Relaxed crystal structures

Ca2Si (Fm-3m), relaxed in PBEsol:
{"group": "Fm-3m", "cell": {"a": 7.092}, "sites": [["Si", "4a", 0, 0, 0], ["Ca", "8c", 0.25, 0.25, 0.25]]}

Ca2Si (Pnma), relaxed in PBEsol:
{"group": "Pnma", "cell": {"a": 7.464, "b": 4.783, "c": 8.937}, "sites": [["Ca", "4c", 0.0195, 0.25, 0.6809], ["Ca", "4c", 0.157, 0.25, 0.0745], ["Si", "4c", 0.7519, 0.25, 0.1046]]}
